Relaxed structures from a DFT study of the L12 Al3Sc(111) / 6 atomic planes of rock-salt TiN(001) / L12 Al3Sc(111) junction

They can include metastable forms and reference structures, such as a clean host or a free molecule. Learned potentials proposed many of the starting structures, and made any amorphous part.

The stack (Al90N60Sc30Ti60), relaxed in r2SCAN under constraints:
240
Lattice="5.848 0 0 -2.924 14.9978 0 0 0 48" pbc="T T F"
Al 1.402 0.306 6.5
Al 4.326 0.306 6.5
Sc -0.06 2.806 6.5
Al 2.864 2.806 6.5
Al 1.402 5.305 6.5
Al 4.326 5.305 6.5
Al -0.06 7.805 6.5
Sc 2.864 7.805 6.5
Al -1.522 10.304 6.5
Al 1.402 10.304 6.5
Sc -0.06 12.804 6.5
Al 2.864 12.804 6.5
Al -0.06 1.139 8.855
Sc 2.864 1.139 8.855
Al 1.402 3.638 8.855
Al 4.326 3.638 8.855
Sc -0.06 6.138 8.855
Al 2.864 6.138 8.855
Al -1.522 8.637 8.855
Al 1.402 8.637 8.855
Al -0.06 11.137 8.855
Sc 2.864 11.137 8.855
Al -1.522 13.637 8.855
Al 1.402 13.637 8.855
Al 1.409 1.941 11.214
Al 4.322 1.941 11.214
Al -0.059 4.462 11.198
Sc 2.866 4.466 11.207
Al 1.399 6.977 11.179
Al 4.333 6.977 11.179
Al 2.866 9.509 11.217
Sc -0.059 9.483 11.254
Al -1.525 11.975 11.251
Al 1.408 11.976 11.25
Al -0.059 14.469 11.275
Sc 2.865 14.45 11.294
Sc -0.057 2.753 13.535
Al 2.867 2.755 13.518
Al 1.403 5.325 13.519
Al 4.33 5.325 13.518
Sc 2.868 7.823 13.472
Al -0.057 7.788 13.579
Al 1.411 0.262 13.707
Al 4.32 0.262 13.706
Al -1.51 10.311 13.652
Al 1.396 10.311 13.651
Sc -0.058 12.773 13.659
Al 2.866 12.786 13.753
Al 1.513 3.748 15.691
Al 4.223 3.749 15.689
Al -1.516 8.514 15.825
Al 1.405 8.515 15.824
Al 2.869 6.146 15.926
Sc -0.056 6.025 15.975
Sc 2.868 1.39 16.097
Sc 2.869 10.98 16.128
Al -0.054 1.628 16.426
Al -0.054 10.821 16.432
Al 2.881 13.896 16.447
Al -0.045 13.605 16.536
N 2.871 1.785 18.427
N -0.053 4.884 18.447
N -0.053 1.83 18.478
Ti 1.423 3.345 18.496
Ti 4.319 3.35 18.493
N -0.053 10.782 18.533
N 2.872 10.792 18.459
N -0.052 13.746 18.534
N 2.872 13.808 18.539
Ti 1.413 0.284 18.555
Ti 4.332 0.286 18.561
N 2.871 4.817 18.605
Ti 1.44 6.34 18.604
Ti 4.3 6.338 18.597
N -0.053 7.801 18.591
N 2.871 7.811 18.63
Ti -1.522 9.277 18.576
Ti 1.418 9.281 18.57
Ti -1.537 12.282 18.587
Ti 1.43 12.279 18.587
N 1.413 0.312 20.636
N 4.33 0.312 20.636
Ti -0.052 1.822 20.61
Ti 2.871 1.811 20.593
N 1.409 3.311 20.609
N 4.334 3.31 20.609
Ti -0.054 4.803 20.623
Ti 2.87 10.798 20.644
Ti -0.052 13.788 20.635
Ti 2.872 13.809 20.646
Ti 2.872 4.799 20.675
N 1.406 6.305 20.668
N 4.336 6.306 20.666
Ti -0.053 7.814 20.688
Ti 2.871 7.814 20.712
N -1.517 9.304 20.672
N 1.412 9.303 20.673
Ti -0.052 10.79 20.669
N -1.517 12.293 20.66
N 1.412 12.293 20.661
Ti 1.411 0.305 22.781
Ti 4.333 0.309 22.762
N -0.052 1.803 22.753
N 2.871 1.806 22.754
Ti 1.408 3.303 22.765
Ti 4.334 3.301 22.772
N -0.052 4.803 22.778
N 2.869 4.804 22.789
Ti 1.408 6.304 22.787
Ti 4.334 6.305 22.806
N -0.052 7.806 22.821
N 2.87 7.806 22.824
Ti -1.516 9.306 22.807
Ti 1.41 9.309 22.818
N -0.053 10.804 22.797
N 2.871 10.803 22.799
Ti -1.516 12.299 22.796
Ti 1.41 12.304 22.8
N -0.053 13.804 22.778
N 2.871 13.803 22.78
N 1.409 0.305 24.903
N 4.333 0.306 24.901
Ti -0.054 1.8 24.881
Ti 2.872 1.803 24.892
N 1.408 3.303 24.879
N 4.334 3.302 24.875
Ti -0.051 4.804 24.912
Ti 2.87 4.804 24.893
N 1.408 6.305 24.92
N 4.335 6.304 24.909
Ti -0.052 7.806 24.934
Ti 2.87 7.807 24.927
N -1.514 9.303 24.946
N 1.408 9.306 24.946
Ti -0.055 10.804 24.918
Ti 2.872 10.801 24.937
N -1.515 12.303 24.922
N 1.409 12.304 24.919
Ti -0.052 13.808 24.904
Ti 2.87 13.803 24.9
Ti 1.409 0.319 27.031
N -0.055 1.806 27.028
N 2.873 1.805 27.028
Ti 1.409 3.295 27.012
Ti 4.333 3.295 26.987
N -0.049 4.803 27.031
N 2.868 4.802 27.033
Ti 4.332 6.31 27.023
N -0.051 13.814 27.04
N 2.868 13.814 27.039
Ti 4.334 0.311 27.057
Ti 1.41 6.306 27.074
N -0.053 7.798 27.089
N 2.871 7.799 27.089
Ti -1.515 9.298 27.106
Ti 1.408 9.287 27.088
N -0.057 10.797 27.063
N 2.874 10.797 27.064
Ti -1.516 12.318 27.065
Ti 1.408 12.298 27.054
Ti -0.062 1.829 29.132
Ti 2.879 1.833 29.126
N 1.41 3.309 29.112
N 4.333 3.298 29.07
Ti -0.084 4.771 29.094
Ti 2.904 4.772 29.102
N 4.333 6.291 29.093
Ti -0.057 10.824 29.145
Ti 2.872 10.822 29.138
Ti -0.031 13.824 29.113
Ti 2.85 13.827 29.113
N 1.409 0.327 29.167
N 4.332 0.317 29.242
N 1.41 6.226 29.249
Ti -0.067 7.764 29.201
Ti 2.884 7.759 29.203
N 1.409 9.278 29.22
N 1.408 12.297 29.161
N -1.516 12.36 29.166
N -1.515 9.323 29.272
Al -1.522 12.498 31.164
Al 1.41 0.283 31.267
Al 1.41 9.477 31.273
Al 1.399 12.206 31.252
Sc 4.335 0.123 31.573
Sc -1.512 9.714 31.603
Sc 1.412 5.072 31.728
Al 4.335 4.955 31.774
Al -0.049 2.584 31.881
Al 2.872 2.585 31.88
Al -0.156 7.353 32.006
Al 2.98 7.352 32.008
Al 1.414 13.314 33.947
Al -0.056 10.84 33.994
Al 2.884 10.84 33.995
Sc -1.51 13.327 34.043
Al -0.041 0.791 34.051
Al 2.866 0.791 34.051
Al 1.412 3.315 34.124
Sc 4.336 3.28 34.229
Al -0.048 5.778 34.181
Al 2.874 5.778 34.182
Al -1.512 8.347 34.181
Sc 1.413 8.35 34.163
Sc 1.414 1.62 36.448
Al -1.509 11.632 36.426
Sc 1.414 11.651 36.406
Al 4.338 1.595 36.485
Al -0.043 4.127 36.522
Al 2.871 4.127 36.523
Al 1.414 6.641 36.502
Sc 4.338 6.637 36.494
Al -0.054 9.162 36.486
Al 2.882 9.162 36.486
Al -0.043 14.125 36.451
Al 2.872 14.125 36.451
Al -0.046 2.466 38.846
Al 2.878 2.466 38.846
Sc 1.416 4.966 38.846
Al 4.34 4.966 38.846
Al -0.046 7.466 38.846
Al 2.878 7.466 38.846
Sc -1.508 9.965 38.846
Al 1.416 9.965 38.846
Al -0.046 12.465 38.846
Al 2.878 12.465 38.846
Al -1.508 14.964 38.846
Sc 1.416 14.964 38.846
Al -0.046 0.799 41.201
Al 2.878 0.799 41.201
Al 1.416 3.299 41.201
Sc 4.34 3.299 41.201
Al -0.046 5.798 41.201
Al 2.878 5.798 41.201
Al -1.508 8.298 41.201
Sc 1.416 8.298 41.201
Al -0.046 10.798 41.201
Al 2.878 10.798 41.201
Sc -1.508 13.297 41.201
Al 1.416 13.297 41.201

The stack (Al90N60Sc30Ti60), relaxed in r2SCAN under constraints:
240
Lattice="5.848 0 0 -2.924 14.9978 0 0 0 48" pbc="T T F"
Al 1.462 0.836 6.5
Al 4.386 0.836 6.5
Sc 0 3.336 6.5
Al 2.924 3.336 6.5
Al 1.462 5.836 6.5
Al 4.386 5.836 6.5
Al 0 8.335 6.5
Sc 2.924 8.335 6.5
Al -1.462 10.835 6.5
Al 1.462 10.835 6.5
Sc 0 13.334 6.5
Al 2.924 13.334 6.5
Al 0 1.669 8.855
Sc 2.924 1.669 8.855
Al 1.462 4.169 8.855
Al 4.386 4.169 8.855
Sc 0 6.668 8.855
Al 2.924 6.668 8.855
Al -1.462 9.168 8.855
Al 1.462 9.168 8.855
Al 0 11.667 8.855
Sc 2.924 11.667 8.855
Al -1.462 14.167 8.855
Al 1.462 14.167 8.855
Al 2.926 0.042 11.217
Al -1.455 7.472 11.21
Al 1.459 7.472 11.209
Sc 0.002 9.998 11.204
Al 2.926 9.995 11.195
Al -1.464 12.51 11.179
Al 1.469 12.51 11.179
Sc 0.002 0.016 11.255
Al 1.468 2.508 11.251
Al 4.382 2.508 11.251
Al 0.001 5 11.275
Sc 2.925 4.984 11.29
Al 0.005 8.285 13.506
Sc 2.928 8.285 13.529
Al -1.461 10.862 13.514
Al 1.47 10.862 13.513
Sc 0.006 13.359 13.475
Al 2.929 13.322 13.588
Al 1.458 0.844 13.653
Al 4.397 0.843 13.653
Sc 0.001 3.303 13.664
Al 2.925 3.323 13.744
Al 1.457 5.791 13.704
Al 4.394 5.792 13.705
Al -1.344 9.283 15.671
Al 1.358 9.284 15.671
Al -1.458 14.041 15.841
Al 1.473 14.04 15.842
Al 0.009 11.679 15.928
Sc 2.932 11.536 15.981
Sc 2.932 1.532 16.121
Sc 0.006 6.938 16.084
Al 0.009 1.374 16.419
Al 2.956 4.469 16.43
Al 2.934 7.194 16.423
Al 0.033 4.167 16.521
N 2.937 1.374 18.444
N 0.013 7.364 18.417
N 2.936 10.476 18.433
N 0.013 1.366 18.516
N 0.015 4.327 18.515
N 2.939 4.39 18.518
Ti 4.404 5.865 18.547
N 2.937 7.415 18.467
Ti -1.435 8.933 18.472
Ti 1.46 8.936 18.472
Ti 1.498 2.86 18.581
Ti 4.378 2.863 18.581
Ti 1.474 5.865 18.552
N 0.012 10.403 18.597
Ti -1.419 11.93 18.593
Ti 1.443 11.928 18.589
N 0.013 13.395 18.623
N 2.937 13.391 18.6
Ti -1.441 14.862 18.569
Ti 1.467 14.861 18.577
Ti 2.936 1.381 20.63
N 1.479 2.879 20.648
N 4.397 2.878 20.647
Ti 0.014 4.375 20.615
Ti 2.939 4.395 20.63
N 1.473 5.897 20.622
N 4.403 5.897 20.621
Ti 0.013 7.4 20.582
Ti 2.938 7.41 20.601
N -1.45 8.897 20.595
N 1.476 8.897 20.594
Ti 2.937 10.389 20.614
Ti 0.014 1.374 20.652
Ti 0.013 10.382 20.669
N -1.453 11.888 20.662
N 1.478 11.889 20.663
Ti 0.013 13.394 20.707
Ti 2.938 13.397 20.686
N -1.446 14.885 20.667
N 1.473 14.885 20.668
Ti 1.475 5.893 22.744
N 0.013 7.393 22.742
N 2.938 7.39 22.741
N 0.012 1.389 22.782
N 2.939 1.388 22.783
Ti 1.477 2.891 22.779
Ti 4.399 2.889 22.773
N 0.013 4.393 22.761
N 2.938 4.392 22.763
Ti 4.401 5.896 22.755
Ti -1.45 8.892 22.762
Ti 1.476 8.888 22.763
N 0.013 10.39 22.786
N 2.937 10.389 22.774
Ti -1.45 11.888 22.79
Ti 1.476 11.886 22.798
N 0.014 13.387 22.823
N 2.936 13.386 22.82
Ti -1.448 14.887 22.811
Ti 1.475 14.886 22.794
Ti 0.013 1.389 24.904
Ti 2.938 1.388 24.92
N 1.475 2.892 24.88
N 4.4 2.891 24.883
Ti 0.015 4.398 24.891
Ti 2.936 4.394 24.885
N 1.475 5.892 24.885
N 4.4 5.891 24.887
Ti 0.014 7.387 24.876
Ti 2.937 7.386 24.866
N -1.45 8.89 24.872
N 1.476 8.889 24.869
Ti 0.012 10.394 24.892
Ti 2.939 10.394 24.912
N -1.45 11.89 24.934
N 1.477 11.888 24.935
Ti 0.015 13.387 24.929
Ti 2.937 13.384 24.934
N -1.449 14.887 24.918
N 1.476 14.886 24.93
N 0.01 1.39 27.044
N 2.941 1.391 27.043
Ti 1.476 2.907 26.993
Ti 4.399 2.909 27.014
N 0.015 4.398 27.03
N 2.936 4.398 27.029
Ti 1.477 5.889 27.042
Ti 4.399 5.887 27.032
N 0.016 7.383 27.005
N 2.935 7.384 27.005
Ti -1.449 8.882 26.996
Ti 1.475 8.888 26.988
N 0.011 10.392 27.034
N 2.94 10.393 27.032
Ti -1.448 14.872 27.04
Ti -1.447 11.893 27.101
Ti 1.475 11.895 27.094
N 0.016 13.386 27.1
N 2.936 13.385 27.101
Ti 1.476 14.879 27.088
N 1.475 8.882 29.048
Ti 0.045 1.429 29.111
Ti 2.905 1.428 29.106
N 1.475 2.91 29.08
N 4.4 2.901 29.103
Ti 0.02 4.381 29.123
Ti 2.931 4.384 29.125
Ti 0.021 7.421 29.086
Ti 2.929 7.419 29.089
N -1.448 8.852 29.078
Ti 0.013 10.315 29.111
Ti 2.938 10.314 29.106
N -1.449 14.886 29.105
N 1.475 5.908 29.235
N 4.4 5.899 29.187
Ti 0.004 13.404 29.222
Ti 2.948 13.409 29.22
N -1.448 11.831 29.276
N 1.475 11.875 29.256
N 1.476 14.962 29.263
Al 4.401 6.038 31.277
Al 1.478 11.437 31.352
Sc 1.476 6.11 31.582
Sc -1.448 11.345 31.639
Sc 4.4 1.041 31.724
Al 0.053 8.768 31.698
Al 2.899 8.769 31.698
Al 1.477 1.177 31.778
Al 0.004 3.592 31.866
Al 2.947 3.592 31.867
Al -0.074 13.731 32.017
Al 3.027 13.73 32.016
Al 1.476 7.852 34.014
Al 4.4 2.836 34.121
Al 0.004 5.355 34.069
Al 2.946 5.355 34.067
Sc -1.448 7.842 34.073
Al 0.015 10.334 34.084
Al 2.936 10.333 34.084
Al 0.017 0.365 34.179
Al 2.934 0.365 34.179
Sc 1.476 2.872 34.232
Al -1.448 12.802 34.196
Sc 1.476 12.807 34.2
Al 0.009 2.024 36.535
Al 2.94 2.024 36.536
Sc 4.398 4.524 36.471
Al 1.474 4.552 36.499
Al 0.011 7.023 36.477
Al 2.937 7.023 36.477
Al -1.45 9.514 36.465
Sc 1.474 9.501 36.458
Al 0.008 11.999 36.522
Al 2.94 11.999 36.522
Sc -1.45 14.514 36.51
Al 1.474 14.516 36.523
Al 1.472 1.184 38.871
Sc 4.396 1.184 38.871
Al 0.01 3.684 38.871
Al 2.934 3.684 38.871
Sc 1.472 6.184 38.871
Al 4.396 6.184 38.871
Al 0.01 8.683 38.871
Al 2.934 8.683 38.871
Sc -1.452 11.183 38.871
Al 1.472 11.183 38.871
Al 0.01 13.683 38.871
Al 2.934 13.683 38.871
Al 0.01 0.352 41.226
Al 2.934 0.352 41.226
Sc 1.472 2.851 41.226
Al 4.396 2.851 41.226
Al 0.01 5.351 41.226
Al 2.934 5.351 41.226
Sc -1.452 7.851 41.226
Al 1.472 7.851 41.226
Al 0.01 10.35 41.226
Al 2.934 10.35 41.226
Al -1.452 12.85 41.226
Sc 1.472 12.85 41.226

The stack (Al90N60Sc30Ti60), relaxed in r2SCAN under constraints:
240
Lattice="5.848 0 0 -2.924 14.9978 0 0 0 48" pbc="T T F"
Al 1.462 0.836 6.5
Al 4.386 0.836 6.5
Sc 0 3.336 6.5
Al 2.924 3.336 6.5
Al 1.462 5.836 6.5
Al 4.386 5.836 6.5
Al 0 8.335 6.5
Sc 2.924 8.335 6.5
Al -1.462 10.835 6.5
Al 1.462 10.835 6.5
Sc 0 13.334 6.5
Al 2.924 13.334 6.5
Al 0 1.669 8.855
Sc 2.924 1.669 8.855
Al 1.462 4.169 8.855
Al 4.386 4.169 8.855
Sc 0 6.668 8.855
Al 2.924 6.668 8.855
Al -1.462 9.168 8.855
Al 1.462 9.168 8.855
Al 0 11.667 8.855
Sc 2.924 11.667 8.855
Al -1.462 14.167 8.855
Al 1.462 14.167 8.855
Al 2.926 0.035 11.226
Al 1.462 2.505 11.248
Al 4.389 2.505 11.248
Al -1.456 7.481 11.203
Al 1.46 7.481 11.203
Sc 0.001 9.997 11.215
Al 2.925 9.998 11.202
Al -1.464 12.505 11.19
Al 1.467 12.505 11.189
Sc 0.001 0.007 11.255
Al 0.002 4.996 11.26
Sc 2.926 4.983 11.267
Al 0.003 8.283 13.528
Sc 2.927 8.288 13.523
Al -1.456 10.843 13.545
Al 1.461 10.843 13.545
Sc 0.003 13.351 13.492
Al 1.466 5.814 13.64
Al 4.387 5.813 13.64
Al 2.927 13.314 13.603
Al 1.456 0.835 13.656
Al 4.398 0.835 13.657
Sc 0.003 3.322 13.651
Al 2.927 3.332 13.71
Al -1.371 9.208 15.706
Al 1.376 9.209 15.705
Al 0.004 11.653 15.946
Al -1.469 14.068 15.858
Al 1.475 14.067 15.858
Al 1.504 4.247 16.025
Al 4.35 4.248 16.024
Sc 2.927 11.515 16
Sc 2.927 1.59 16.141
Sc 0.003 6.824 16.083
Al 0.003 1.517 16.446
Al 2.927 6.916 16.37
N 0.002 7.311 18.447
N 0.002 1.379 18.536
N 2.927 1.388 18.487
N 2.927 7.355 18.467
Ti -1.449 8.883 18.498
Ti 1.455 8.891 18.503
N 2.926 10.443 18.458
Ti 1.473 2.898 18.634
Ti 4.38 2.902 18.637
N 0.002 4.332 18.644
Ti 1.464 5.794 18.617
Ti 4.389 5.795 18.61
N 0.003 10.367 18.617
Ti -1.428 11.907 18.617
Ti 1.432 11.909 18.61
N 0.003 13.388 18.642
N 2.926 13.38 18.62
Ti -1.453 14.863 18.597
Ti 1.458 14.859 18.601
N 2.927 4.362 18.674
Ti 0.001 7.373 20.621
Ti 2.927 7.375 20.628
N -1.462 8.866 20.621
N 1.467 8.865 20.621
Ti 2.927 10.359 20.633
Ti 0.003 1.367 20.69
Ti 2.925 1.369 20.681
N 1.467 2.864 20.718
N 4.386 2.863 20.717
Ti 0.003 4.362 20.725
Ti 2.927 4.368 20.736
N 1.462 5.872 20.69
N 4.391 5.872 20.688
Ti 0.002 10.352 20.682
N -1.463 11.868 20.679
N 1.468 11.868 20.679
Ti 0.002 13.385 20.729
Ti 2.927 13.386 20.709
N -1.458 14.876 20.693
N 1.463 14.876 20.693
N 0.002 1.371 22.835
N 2.927 1.371 22.837
Ti 4.387 2.867 22.845
Ti 1.464 5.874 22.81
Ti 4.39 5.873 22.83
N 0.004 7.37 22.788
N 2.925 7.368 22.787
Ti -1.46 8.866 22.795
Ti 1.465 8.864 22.786
N 0.003 10.366 22.804
N 2.925 10.365 22.792
Ti -1.46 11.865 22.802
Ti 1.465 11.867 22.818
N 0.003 13.369 22.842
N 2.926 13.368 22.839
Ti -1.458 14.871 22.836
Ti 1.463 14.876 22.832
Ti 1.465 2.865 22.857
N 0.003 4.37 22.85
N 2.925 4.369 22.853
N 1.464 5.869 24.948
N 4.388 5.87 24.936
Ti 0.003 7.368 24.931
Ti 2.925 7.365 24.925
N -1.461 8.866 24.899
N 1.465 8.865 24.901
Ti 0.001 10.366 24.911
Ti 2.927 10.365 24.928
N -1.461 11.865 24.938
N 1.466 11.866 24.94
Ti 0.002 13.368 24.943
Ti 2.928 13.366 24.949
Ti 0.001 1.375 24.967
Ti 2.927 1.373 24.978
N 1.464 2.87 24.981
N 4.389 2.873 24.98
Ti 0.004 4.372 24.962
Ti 2.926 4.367 24.957
N -1.46 14.87 24.959
N 1.465 14.87 24.961
Ti -1.459 8.873 27.014
Ti 1.464 8.876 27.038
N 0 1.376 27.101
N 2.93 1.376 27.1
Ti 1.464 2.889 27.121
Ti 4.388 2.879 27.14
N 0.003 4.376 27.127
N 2.925 4.376 27.128
Ti 1.465 5.868 27.109
Ti 4.388 5.862 27.053
N 0.006 7.368 27.06
N 2.923 7.369 27.06
N 0 10.364 27.055
N 2.929 10.365 27.054
Ti -1.458 11.858 27.092
Ti 1.464 11.851 27.07
N 0 13.356 27.075
N 2.929 13.355 27.075
Ti -1.46 14.872 27.093
Ti 1.465 14.852 27.106
N 4.388 5.882 29.126
Ti -0.029 7.41 29.13
Ti 2.957 7.407 29.132
N -1.459 8.875 29.098
N 1.464 8.87 29.123
Ti 2.934 10.341 29.146
Ti -0.019 13.338 29.142
Ti 2.949 13.339 29.14
Ti -0.001 1.344 29.175
Ti 2.929 1.345 29.171
Ti -0.012 4.413 29.249
Ti -0.006 10.342 29.153
N 1.464 11.843 29.206
N 1.465 14.804 29.207
N -1.459 14.867 29.204
N 4.388 2.844 29.306
N 1.464 2.895 29.255
Ti 2.941 4.415 29.252
N 1.464 5.955 29.289
N -1.459 11.851 29.279
Al 1.471 14.644 31.202
Al 1.463 2.674 31.299
Al 1.465 11.851 31.304
Al -1.448 14.947 31.293
Sc 4.385 2.418 31.639
Sc -1.462 12.009 31.602
Sc 1.462 7.016 31.742
Al 4.387 7.158 31.795
Al 0.003 9.52 31.883
Al 2.92 9.521 31.881
Al -0.112 4.764 32.052
Al 3.034 4.763 32.053
Al -0.01 1.272 34.021
Al 2.927 1.272 34.019
Al -1.465 13.802 33.98
Al 1.461 8.803 34.136
Al 0.005 11.322 34.071
Al 2.915 11.322 34.071
Sc 1.459 13.781 34.06
Sc 1.46 3.765 34.195
Al 4.385 3.766 34.218
Al 0.002 6.343 34.211
Al 2.918 6.343 34.21
Sc -1.463 8.84 34.249
Sc 1.459 0.466 36.435
Al 4.382 0.482 36.45
Al -0.008 2.954 36.516
Al 2.926 2.954 36.515
Al 1.459 5.477 36.53
Sc 4.383 5.48 36.521
Al 0.002 7.992 36.546
Al 2.916 7.992 36.546
Al -1.465 10.522 36.508
Sc 1.459 10.496 36.47
Al -0.008 12.988 36.474
Al 2.926 12.988 36.474
Al 1.457 2.152 38.871
Sc 4.381 2.152 38.871
Al -0.005 4.651 38.871
Al 2.919 4.651 38.871
Sc 1.457 7.151 38.871
Al 4.381 7.151 38.871
Al -0.005 9.651 38.871
Al 2.919 9.651 38.871
Sc -1.467 12.15 38.871
Al 1.457 12.15 38.871
Al -0.005 14.65 38.871
Al 2.919 14.65 38.871
Al -0.005 1.319 41.226
Al 2.919 1.319 41.226
Sc 1.457 3.819 41.226
Al 4.381 3.819 41.226
Al -0.005 6.318 41.226
Al 2.919 6.318 41.226
Sc -1.467 8.818 41.226
Al 1.457 8.818 41.226
Al -0.005 11.318 41.226
Al 2.919 11.318 41.226
Al -1.467 13.817 41.226
Sc 1.457 13.817 41.226
